Relaxed structures from a DFT study of Cu on Si's site in SiC (F-43m)

They can include metastable forms and reference structures, such as a clean host or a free molecule. Learned potentials proposed many of the starting structures, and made any amorphous part.

A periodic cell (C128CuSi127, charge -1, net moment 2 μB), relaxed in HSE06:
256
Lattice="-8.6976 8.6976 8.6976 8.6976 -8.6976 8.6976 8.6976 8.6976 -8.6976" pbc="T T T"
Cu 8.664 8.666 -8.665
C 7.519 7.518 -7.518
Si 8.668 6.522 -6.521
Si 6.522 8.669 -6.522
C 7.609 5.412 -5.412
C 5.412 7.609 -5.412
C 9.78 7.606 -5.437
C 7.606 9.781 -5.437
Si 10.866 6.525 -4.353
Si 8.696 8.696 -4.357
Si 6.525 10.867 -4.354
Si 4.348 4.348 -4.348
Si 8.694 4.341 -4.341
Si 6.519 6.519 -4.35
Si 4.341 8.695 -4.341
C 3.262 3.263 -3.263
C 7.611 3.253 -3.253
C 11.959 3.261 -3.261
C 5.433 5.434 -3.256
C 9.785 5.434 -3.26
C 3.253 7.612 -3.253
C 7.609 7.61 -3.262
C 5.434 9.786 -3.26
C 3.261 11.96 -3.261
Si 4.35 2.176 -2.175
Si 8.698 2.171 -2.17
Si 13.05 2.174 -2.173
Si 6.523 4.348 -2.174
Si 10.872 4.349 -2.174
Si 2.175 4.351 -2.175
Si 4.347 6.524 -2.174
Si 8.697 6.523 -2.177
Si 2.17 8.698 -2.171
Si 6.523 8.697 -2.177
Si 4.349 10.873 -2.174
Si 2.173 13.05 -2.173
C 3.269 1.093 -1.093
C 7.61 1.085 -1.085
C 11.96 1.086 -1.086
C 1.093 3.27 -1.093
C 5.439 3.263 -1.087
C 9.786 3.261 -1.086
C 3.263 5.439 -1.087
C 7.611 5.437 -1.087
C 1.084 7.611 -1.085
C 5.436 7.612 -1.087
C 3.26 9.786 -1.086
C 1.086 11.961 -1.086
Si 4.343 0.002 -0.001
Si 8.698 0 0.001
Si 13.055 -0.002 0.002
Si 2.18 2.181 -0.006
Si 6.521 2.174 0.001
Si 10.875 2.173 0.001
Si 0.001 4.344 -0.002
Si 8.698 4.349 0
Si 4.355 4.355 0
Si 2.174 6.522 0.001
Si 6.525 6.526 0
Si -0.001 8.698 0.001
Si 4.348 8.698 0
Si 2.173 10.875 0.001
Si -0.002 13.055 0.002
C 3.263 -1.088 1.088
C 7.609 -1.086 1.086
C 11.96 -1.088 1.088
C 5.435 1.087 1.087
C 9.785 1.087 1.087
C 14.135 1.083 1.091
C 1.163 1.164 1.131
C -1.088 3.264 1.088
C 3.276 3.277 1.083
C 7.61 3.262 1.087
C 11.959 3.261 1.089
C 1.087 5.436 1.087
C 5.441 5.442 1.087
C 9.785 5.436 1.088
C -1.086 7.61 1.086
C 3.261 7.611 1.087
C 7.611 7.612 1.088
C 1.086 9.786 1.087
C 5.436 9.785 1.088
C -1.089 11.96 1.088
C 3.261 11.96 1.089
C 1.083 14.135 1.091
Si 4.345 -2.173 2.173
Si 8.698 -2.172 2.172
Si 13.047 -2.179 2.179
Si 2.166 -0.001 2.167
Si 6.521 0.001 2.174
Si 10.875 0 2.174
Si -0.002 2.167 2.167
Si 4.345 2.177 2.173
Si 8.698 2.174 2.174
Si 13.051 2.169 2.173
Si -2.173 4.346 2.173
Si 2.176 4.346 2.173
Si 10.873 4.348 2.175
Si 6.523 4.35 2.175
Si 0 6.521 2.174
Si 4.35 6.524 2.175
Si 8.698 6.524 2.177
Si -2.172 8.698 2.172
Si 2.173 8.698 2.174
Si 6.523 8.698 2.177
Si -0.001 10.875 2.175
Si 4.347 10.873 2.175
Si -2.179 13.047 2.179
Si 2.169 13.051 2.173
C 3.261 -3.261 3.262
C 7.611 -3.256 3.256
C 11.954 -3.264 3.264
C 5.436 -1.087 3.262
C 9.785 -1.086 3.261
C 3.267 1.086 3.267
C 7.609 1.087 3.262
C 11.957 1.088 3.264
C -3.262 3.261 3.262
C 1.086 3.267 3.267
C 5.436 3.262 3.262
C 9.784 3.26 3.26
C -1.088 5.437 3.262
C 3.262 5.437 3.262
C 7.61 5.436 3.261
C -3.257 7.611 3.256
C 1.087 7.61 3.262
C 5.436 7.61 3.261
C -1.086 9.785 3.261
C 3.26 9.784 3.26
C -3.265 11.954 3.264
C 1.088 11.957 3.264
Si 4.347 -4.348 4.348
Si 8.697 -4.342 4.342
Si 6.522 -2.174 4.348
Si 4.349 0 4.35
Si 8.697 0.001 4.349
Si 2.173 2.174 4.346
Si 6.523 2.176 4.35
Si 10.872 2.175 4.349
Si -4.348 4.348 4.348
Si -0.001 4.349 4.35
Si 8.697 4.348 4.349
Si -2.175 6.523 4.348
Si -4.343 8.698 4.343
Si 0 8.698 4.349
Si 4.348 8.698 4.349
Si 2.175 10.872 4.349
Si 10.871 -2.173 4.35
Si 4.349 4.35 4.35
Si 2.175 6.523 4.35
Si 6.524 6.525 4.352
Si -2.174 10.871 4.35
C 7.614 -5.42 5.42
C 5.435 -3.261 5.435
C 9.784 -3.258 5.434
C 3.261 -1.088 5.436
C 7.61 -1.087 5.436
C 1.086 1.086 5.435
C 5.437 1.086 5.438
C 9.783 1.088 5.437
C -1.089 3.261 5.436
C 3.261 3.262 5.436
C 7.609 3.262 5.437
C -3.261 5.436 5.436
C 1.086 5.438 5.438
C 5.436 5.436 5.437
C 9.783 5.431 5.431
C -5.421 7.615 5.421
C -1.088 7.611 5.436
C 3.262 7.609 5.437
C 7.609 7.61 5.434
C -3.259 9.785 5.435
C 1.088 9.783 5.437
C 5.431 9.784 5.431
Si 8.703 -6.517 6.517
Si 6.525 -4.352 6.521
Si 4.347 -2.175 6.522
Si 8.697 -2.176 6.524
Si 2.173 0 6.52
Si 6.524 0 6.524
Si -0.001 2.173 6.52
Si 4.349 2.175 6.523
Si 8.697 2.178 6.525
Si -2.175 4.348 6.522
Si 2.174 4.349 6.523
Si 6.525 4.354 6.529
Si -4.352 6.525 6.521
Si 0 6.524 6.524
Si 4.354 6.525 6.529
Si 8.696 6.531 6.531
Si -6.518 8.704 6.517
Si -2.176 8.697 6.524
Si 2.177 8.697 6.525
Si 6.531 8.697 6.531
C 7.567 -7.533 7.534
C -7.535 7.567 7.534
C 5.431 -5.43 7.611
C 3.26 -3.26 7.612
C 7.61 -3.262 7.61
C 1.086 -1.087 7.61
C 5.436 -1.088 7.611
C -1.088 1.087 7.61
C 3.26 1.086 7.609
C 7.61 1.088 7.611
C -3.261 3.26 7.612
C 1.085 3.261 7.609
C 5.433 3.26 7.61
C -5.431 5.431 7.612
C -1.088 5.436 7.611
C 3.26 5.434 7.61
C 7.606 5.437 7.615
C -3.263 7.611 7.611
C 1.087 7.611 7.611
C 5.438 7.607 7.615
Si 6.531 -6.531 8.699
Si 4.348 -4.349 8.698
Si 2.173 -2.174 8.697
Si 6.523 -2.176 8.697
Si -0.001 0 8.697
Si 4.348 0 8.697
Si -2.174 2.174 8.697
Si 2.17 2.171 8.697
Si 6.523 2.178 8.698
Si -4.349 4.348 8.698
Si 0 4.349 8.697
Si 4.341 4.341 8.701
Si -6.532 6.531 8.699
Si -2.177 6.524 8.697
Si 2.177 6.524 8.698
Si 6.522 6.522 8.727
C 5.435 -3.261 9.785
C 3.261 -1.087 9.785
C 1.084 1.085 9.785
C 5.436 1.087 9.784
C -1.088 3.262 9.785
C 3.253 3.253 9.784
C -3.262 5.436 9.785
C 1.087 5.437 9.784
C 5.412 5.412 9.786
Si 4.35 -2.175 10.872
Si 2.173 0 10.874
Si -0.001 2.174 10.874
Si 4.347 2.174 10.872
Si 2.173 4.348 10.871
Si -2.175 4.35 10.872
C 3.262 -3.262 11.959
C 1.087 -1.087 11.96
C -1.088 1.088 11.96
C 3.263 1.087 11.956
C -3.262 3.262 11.958
C 1.087 3.264 11.956
Si 2.176 -2.172 13.05
Si -2.173 2.177 13.05
Si 2.175 2.176 13.044
Si 0.001 0.002 13.052
C 1.092 1.093 14.125

A periodic cell (C128CuSi127, charge +1, net moment 2 μB), relaxed in DD-r2SCAN (15.3% exact exchange):
256
Lattice="-8.6887 8.6887 8.6887 8.6887 -8.6887 8.6887 8.6887 8.6887 -8.6887" pbc="T T T"
C 7.602 7.602 -7.603
Si 8.688 6.517 -6.515
Si 6.516 8.689 -6.516
C 7.602 5.431 -5.43
C 5.43 7.603 -5.43
C 7.601 9.774 -5.43
Si 8.685 4.346 -4.343
Si 6.515 6.517 -4.346
C 3.259 3.258 -3.258
C 7.602 3.26 -3.256
C 11.945 3.259 -3.257
C 5.428 5.43 -3.26
C 9.772 5.432 -3.255
C 7.601 7.604 -3.258
C 5.429 9.775 -3.258
C 3.258 11.947 -3.259
Si 8.686 2.173 -2.17
Si 13.029 2.176 -2.166
Si 6.506 4.341 -2.175
Si 10.857 4.347 -2.169
Si 4.335 6.511 -2.182
Si 8.684 6.521 -2.174
Si 6.515 8.69 -2.178
Si 4.343 10.861 -2.176
Si 2.174 13.031 -2.169
C 3.261 1.085 -1.083
C 7.602 1.086 -1.085
C 11.945 1.088 -1.085
C 1.085 3.257 -1.086
C 5.428 3.256 -1.086
C 9.772 3.261 -1.084
C 3.255 5.428 -1.088
C 7.603 5.432 -1.084
C 5.422 7.601 -1.095
C 9.772 7.602 -1.084
C 3.247 9.776 -1.097
C 1.085 11.946 -1.085
Si 0 -0.001 0.001
Si 4.346 -0.001 0.002
Si 8.688 0.001 0.001
Si 13.032 0 0.001
Si 2.17 2.169 0
Si 6.515 2.17 0
Si 10.858 2.173 0.003
Si 4.335 4.335 -0.005
Si 8.684 4.343 0.005
Si 2.164 6.511 -0.005
Si 6.475 6.507 -0.009
Si 4.323 8.673 -0.018
Si 2.168 10.859 -0.002
Si 0 13.031 0.003
C 7.659 7.546 1.03
C 5.369 9.836 0.995
C 3.258 -1.087 1.087
C 7.602 -1.086 1.086
C 11.947 -1.085 1.086
C 1.085 1.085 1.086
C 5.43 1.086 1.087
C 9.774 1.086 1.087
C 14.118 1.087 1.086
C 3.255 3.255 1.086
C 7.601 3.258 1.088
C 11.944 3.26 1.086
C 1.083 5.428 1.085
C 5.422 5.422 1.085
C 9.772 5.432 1.086
C -1.086 7.602 1.086
C 3.252 7.599 1.082
C 1.086 9.774 1.087
C -1.086 11.946 1.087
C 3.256 11.948 1.082
C 1.086 14.118 1.087
Si 4.344 -2.171 2.173
Si 8.689 -2.171 2.171
Si 13.034 -2.17 2.171
Si 2.172 0 2.172
Si 6.516 0 2.173
Si 10.86 0 2.172
Si -0.003 2.17 2.171
Si 4.343 2.17 2.172
Si 8.688 2.17 2.173
Si 13.033 2.172 2.174
Si -2.172 4.344 2.172
Si 2.164 4.337 2.168
Si 6.515 4.338 2.174
Si 10.864 4.341 2.182
Si -0.002 6.516 2.171
Si 4.323 6.498 2.157
Si 8.697 6.507 2.213
Si -2.173 8.689 2.173
Si 2.167 8.687 2.171
Cu 6.497 8.707 2.191
Si -0.002 10.861 2.173
Si 4.335 10.869 2.189
Si -2.172 13.033 2.172
Si 2.169 13.036 2.177
C 3.257 -3.258 3.26
C 7.602 -3.259 3.258
C 11.949 -3.255 3.258
C 1.085 -1.086 3.259
C 5.429 -1.087 3.259
C 9.773 -1.086 3.257
C 3.258 1.086 3.258
C 7.601 1.086 3.258
C 11.946 1.086 3.258
C -3.259 3.258 3.258
C 1.083 3.255 3.258
C 5.429 3.258 3.259
C 9.775 3.256 3.26
C -1.087 5.431 3.257
C 3.247 5.419 3.26
C 7.603 5.422 3.266
C 5.369 7.511 3.319
C -3.259 7.603 3.258
C 1.086 7.603 3.258
C -1.086 9.776 3.259
C 3.256 9.775 3.259
C -3.259 11.947 3.258
C 1.085 11.948 3.26
Si 4.34 -4.339 4.348
Si 8.69 -4.341 4.342
Si 2.17 -2.17 4.345
Si 6.515 -2.171 4.345
Si 10.859 -2.172 4.341
Si -0.001 0.001 4.342
Si 4.344 0.002 4.344
Si 8.686 -0.001 4.343
Si 13.032 -0.001 4.343
Si -2.172 2.173 4.343
Si 2.173 2.173 4.342
Si 6.516 2.17 4.345
Si 10.861 2.169 4.345
Si -4.342 4.343 4.345
Si 0 4.346 4.341
Si 4.343 4.341 4.345
Si -2.171 6.518 4.343
Si 2.168 6.515 4.342
Si -4.343 8.688 4.345
Si -0.002 8.689 4.345
Si -2.174 10.861 4.344
Si 2.166 10.864 4.348
Si 8.693 4.335 4.353
Si 6.532 6.498 4.365
Si 4.335 8.705 4.353
Si 6.499 10.869 4.353
C 7.607 -5.429 5.432
C 5.428 -3.258 5.431
C 9.774 -3.258 5.43
C 3.256 -1.086 5.433
C 7.601 -1.087 5.43
C 11.944 -1.087 5.427
C 1.086 1.088 5.429
C 5.43 1.086 5.431
C 9.771 1.085 5.428
C -1.086 3.261 5.427
C 3.258 3.257 5.431
C 7.603 3.255 5.433
C -3.258 5.433 5.428
C 1.085 5.431 5.43
C 5.429 5.419 5.441
C 9.776 5.428 5.433
C -5.428 7.602 5.433
C -1.086 7.604 5.43
C 3.256 7.598 5.432
C 7.606 7.599 5.436
C -3.259 9.775 5.431
C 1.085 9.776 5.432
C 5.43 9.775 5.432
Si 8.69 -6.519 6.52
Si 6.511 -4.341 6.52
Si 10.858 -4.347 6.514
Si 4.343 -2.17 6.519
Si 8.686 -2.173 6.515
Si 2.175 0.01 6.513
Si 6.516 0 6.517
Si 10.852 -0.004 6.509
Si 0.005 2.181 6.507
Si 4.347 2.173 6.516
Si 8.688 2.169 6.518
Si 2.174 4.347 6.514
Si 6.52 4.337 6.525
Si -2.169 4.352 6.509
Si -4.342 6.516 6.518
Si 0 6.519 6.515
Si 4.346 6.515 6.52
Si 8.693 6.511 6.525
Si -6.509 8.684 6.525
Si -2.172 8.688 6.517
Si 2.169 8.693 6.52
Si 6.518 8.687 6.521
Si -4.346 10.858 6.516
C 7.602 -7.603 7.602
C 5.428 -5.43 7.603
C 3.255 -3.256 7.605
C 7.601 -3.259 7.602
C 5.429 -1.086 7.603
C 9.771 -1.088 7.601
C -1.085 1.093 7.594
C 3.26 1.088 7.602
C 7.602 1.085 7.604
C -3.26 3.269 7.592
C 1.088 3.261 7.601
C 5.431 3.255 7.606
C -5.43 5.431 7.603
C -1.085 5.433 7.601
C 3.258 5.431 7.603
C 7.603 5.428 7.605
C -7.601 7.601 7.605
C -3.258 7.602 7.604
C 1.087 7.603 7.602
C 5.43 7.603 7.602
Si 6.515 -6.516 8.69
Si 4.343 -4.342 8.691
Si 8.686 -4.346 8.688
Si 2.173 -2.168 8.693
Si 6.515 -2.172 8.689
Si 0.009 0.04 8.68
Si 4.346 0.001 8.689
Si 8.687 -0.001 8.688
Si -2.157 2.192 8.67
Si 2.181 2.181 8.684
Si 6.517 2.17 8.691
Si -4.343 4.348 8.687
Si 4.347 4.346 8.689
Si 0.004 4.352 8.684
Si -6.515 6.516 8.691
Si -2.172 6.518 8.688
Si 2.174 6.519 8.688
Si 6.517 6.516 8.69
C 7.601 -5.431 9.774
C 5.429 -3.258 9.775
C 3.258 -1.085 9.776
C 1.094 1.094 9.774
C 5.43 1.086 9.776
C -1.083 3.264 9.771
C 3.261 3.261 9.774
C -3.258 5.43 9.775
C 1.088 5.433 9.773
C 5.431 5.431 9.775
Si 0.018 2.193 10.845
Si 4.346 -2.172 10.862
Si 2.178 0.001 10.862
Si 4.346 2.173 10.861
Si -2.171 4.349 10.859
Si 2.179 4.352 10.857
C 3.26 -3.259 11.949
C 3.258 1.086 11.947
C -3.259 3.26 11.947
C 1.097 3.269 11.948
C 1.094 -1.087 11.955
C -0.995 1.147 12.008
Si 2.181 -2.177 13.042
Si 2.175 2.173 13.034
Si 4.343 4.343 13.03
Si 0.018 -0.016 13.054
C 1.097 1.087 14.13

A periodic cell (C128CuSi127, net moment 3 μB), relaxed in DD-r2SCAN (15.3% exact exchange):
256
Lattice="-8.6887 8.6887 8.6887 8.6887 -8.6887 8.6887 8.6887 8.6887 -8.6887" pbc="T T T"
C 7.531 7.532 -7.531
Si 8.696 6.509 -6.509
Si 6.508 8.698 -6.508
C 7.601 5.422 -5.422
C 5.421 7.602 -5.422
Si 4.344 4.345 -4.345
Si 8.689 4.34 -4.339
Si 6.515 6.516 -4.343
Si 4.339 8.691 -4.339
C 3.258 3.259 -3.259
C 7.602 3.256 -3.255
C 11.945 3.258 -3.258
C 5.429 5.43 -3.257
C 9.774 5.429 -3.256
C 3.255 7.603 -3.255
C 7.602 7.603 -3.258
C 5.428 9.776 -3.256
C 3.257 11.946 -3.258
Si 4.346 2.174 -2.174
Si 8.688 2.171 -2.17
Si 13.031 2.172 -2.172
Si 2.173 4.347 -2.174
Si 6.516 4.345 -2.172
Si 10.86 4.344 -2.171
Si 4.343 6.518 -2.172
Si 8.688 6.517 -2.172
Si 2.169 8.689 -2.17
Si 6.515 8.689 -2.172
Si 4.343 10.861 -2.171
Si 2.171 13.032 -2.172
C 3.261 1.089 -1.088
C 7.601 1.085 -1.085
C 11.946 1.086 -1.085
C 1.087 3.262 -1.088
C 5.431 3.259 -1.086
C 9.774 3.258 -1.085
C 3.258 5.432 -1.086
C 7.602 5.431 -1.086
C 1.084 7.602 -1.085
C 5.43 7.603 -1.086
C 3.257 9.775 -1.085
C 1.085 11.947 -1.085
Cu -0.001 0 0
Si 4.342 0 0
Si 8.687 0 0.001
Si 13.033 0 0.001
Si 2.178 2.18 -0.008
Si 6.515 2.172 0
Si 10.86 2.172 0.001
Si -0.001 4.344 0.001
Si 4.347 4.349 -0.001
Si 8.687 4.344 0.001
Si 2.171 6.516 0
Si 6.517 6.518 0
Si -0.001 8.689 0
Si 4.343 8.689 0
Si 2.171 10.861 0.001
Si -0.001 13.034 0
C 3.261 -1.089 1.089
C 7.601 -1.086 1.086
C 11.946 -1.086 1.086
C 5.429 1.086 1.086
C 9.774 1.085 1.086
C 14.114 1.089 1.089
C -1.09 3.262 1.089
C 3.265 3.267 1.087
C 7.601 3.258 1.086
C 11.944 3.259 1.087
C 1.085 5.43 1.086
C 5.432 5.433 1.086
C 9.773 5.431 1.087
C -1.087 7.602 1.086
C 3.257 7.602 1.086
C 7.602 7.603 1.087
C 1.084 9.775 1.086
C 5.43 9.774 1.087
C -1.087 11.947 1.086
C 3.258 11.945 1.087
C 1.087 14.115 1.089
C 1.156 1.157 1.157
Si 4.346 -2.174 2.175
Si 8.688 -2.171 2.171
Si 13.031 -2.172 2.173
Si 2.179 -0.009 2.18
Si 6.515 0 2.173
Si 10.86 0 2.172
Si -0.01 2.18 2.18
Si 4.344 2.172 2.173
Si 8.687 2.171 2.171
Si 13.029 2.174 2.175
Si -2.175 4.347 2.175
Si 2.171 4.345 2.173
Si 6.515 4.344 2.172
Si 10.859 4.345 2.173
Si -0.001 6.516 2.172
Si 4.343 6.516 2.172
Si 8.687 6.517 2.173
Si -2.172 8.689 2.171
Si 2.169 8.688 2.171
Si 6.515 8.688 2.173
Si -0.001 10.861 2.172
Si 4.343 10.86 2.173
Si -2.174 13.032 2.173
Si 2.173 13.03 2.175
C 3.258 -3.259 3.26
C 7.602 -3.256 3.256
C 11.945 -3.258 3.259
C 1.087 -1.089 3.262
C 5.431 -1.087 3.26
C 9.774 -1.085 3.258
C -1.09 1.089 3.262
C 3.265 1.086 3.267
C 7.601 1.085 3.258
C 11.944 1.087 3.26
C -3.26 3.259 3.26
C 1.085 3.267 3.267
C 5.43 3.258 3.259
C 9.773 3.256 3.256
C -1.088 5.432 3.26
C 3.257 5.431 3.259
C 7.601 5.429 3.257
C -3.257 7.603 3.256
C 1.084 7.602 3.258
C 5.428 7.602 3.257
C -1.087 9.775 3.258
C 3.255 9.774 3.256
C -3.259 11.946 3.259
C 1.086 11.945 3.26
Si 4.344 -4.345 4.346
Si 8.689 -4.34 4.34
Si 2.173 -2.174 4.348
Si 6.516 -2.172 4.345
Si 10.86 -2.171 4.345
Si -0.001 0 4.344
Si 4.348 -0.002 4.349
Si 8.687 0 4.345
Si -2.175 2.174 4.348
Si 2.171 2.172 4.345
Si 6.515 2.171 4.345
Si 10.859 2.172 4.345
Si -4.346 4.345 4.346
Si -0.003 4.349 4.349
Si 4.342 4.344 4.344
Si 8.686 4.34 4.34
Si -2.173 6.517 4.345
Si 2.17 6.516 4.345
Si 6.513 6.515 4.342
Si -4.341 8.69 4.34
Si -0.001 8.689 4.345
Si 4.339 8.687 4.34
Si -2.172 10.861 4.345
Si 2.171 10.86 4.345
C 7.601 -5.422 5.423
C 5.429 -3.258 5.431
C 9.774 -3.257 5.43
C 3.258 -1.087 5.432
C 7.602 -1.086 5.431
C 1.085 1.086 5.43
C 5.432 1.085 5.433
C 9.773 1.086 5.431
C -1.088 3.259 5.432
C 3.257 3.258 5.432
C 7.601 3.257 5.43
C -3.259 5.43 5.431
C 1.084 5.433 5.433
C 5.428 5.429 5.43
C 9.774 5.422 5.422
C -5.423 7.602 5.422
C -1.088 7.603 5.431
C 3.256 7.602 5.43
C 7.599 7.6 5.427
C -3.258 9.775 5.43
C 1.085 9.774 5.431
C 5.421 9.775 5.422
Si 8.696 -6.509 6.51
Si 6.515 -4.344 6.517
Si 4.343 -2.172 6.518
Si 8.688 -2.172 6.517
Si 2.171 0 6.517
Si 6.517 0 6.518
Si -0.001 2.172 6.517
Si 4.343 2.171 6.517
Si 8.687 2.172 6.517
Si -2.173 4.345 6.518
Si 2.17 4.344 6.517
Si 6.513 4.341 6.515
Si -4.345 6.516 6.517
Si -0.002 6.518 6.518
Si 4.34 6.515 6.515
Si 8.679 6.509 6.51
Si -6.51 8.698 6.509
Si -2.174 8.689 6.517
Si 2.171 8.688 6.517
Si 6.508 8.68 6.51
C 7.531 -7.532 7.532
C -7.533 7.532 7.532
C 5.421 -5.422 7.603
C 3.255 -3.256 7.604
C 7.602 -3.259 7.603
C 1.084 -1.085 7.603
C 5.43 -1.086 7.604
C -1.087 1.086 7.603
C 3.257 1.086 7.603
C 7.602 1.086 7.604
C -3.257 3.256 7.604
C 1.084 3.258 7.603
C 5.428 3.257 7.602
C -5.423 5.422 7.603
C -1.088 5.431 7.604
C 3.256 5.429 7.602
C 7.599 5.427 7.601
C -3.26 7.603 7.603
C 1.085 7.603 7.604
C 5.426 7.6 7.601
Si 6.508 -6.509 8.698
Si 4.339 -4.34 8.691
Si 2.17 -2.171 8.69
Si 6.515 -2.172 8.689
Si -0.001 0 8.689
Si 4.343 0 8.689
Si -2.172 2.171 8.69
Si 2.17 2.171 8.689
Si 6.515 2.172 8.689
Si -4.341 4.34 8.691
Si -0.001 4.344 8.689
Si 4.339 4.34 8.687
Si -6.51 6.509 8.698
Si -2.174 6.517 8.689
Si 2.171 6.517 8.689
Si 6.508 6.509 8.68
C 5.428 -3.257 9.776
C 3.257 -1.085 9.775
C 1.084 1.086 9.775
C 5.43 1.086 9.775
C -1.087 3.258 9.775
C 3.255 3.256 9.775
C -3.258 5.429 9.776
C 1.085 5.431 9.775
C 5.421 5.422 9.776
Si 4.343 -2.171 10.861
Si 2.171 0 10.862
Si -0.001 2.172 10.862
Si 4.343 2.172 10.86
Si -2.172 4.344 10.861
Si 2.171 4.345 10.86
C 3.257 -3.258 11.947
C 1.085 -1.086 11.948
C -1.087 1.086 11.948
C 3.258 1.087 11.946
C -3.259 3.258 11.947
C 1.086 3.259 11.946
Si 2.171 -2.172 13.033
Si -0.001 0 13.034
Si -2.174 2.172 13.033
Si 2.173 2.174 13.031
C 1.087 1.089 14.116
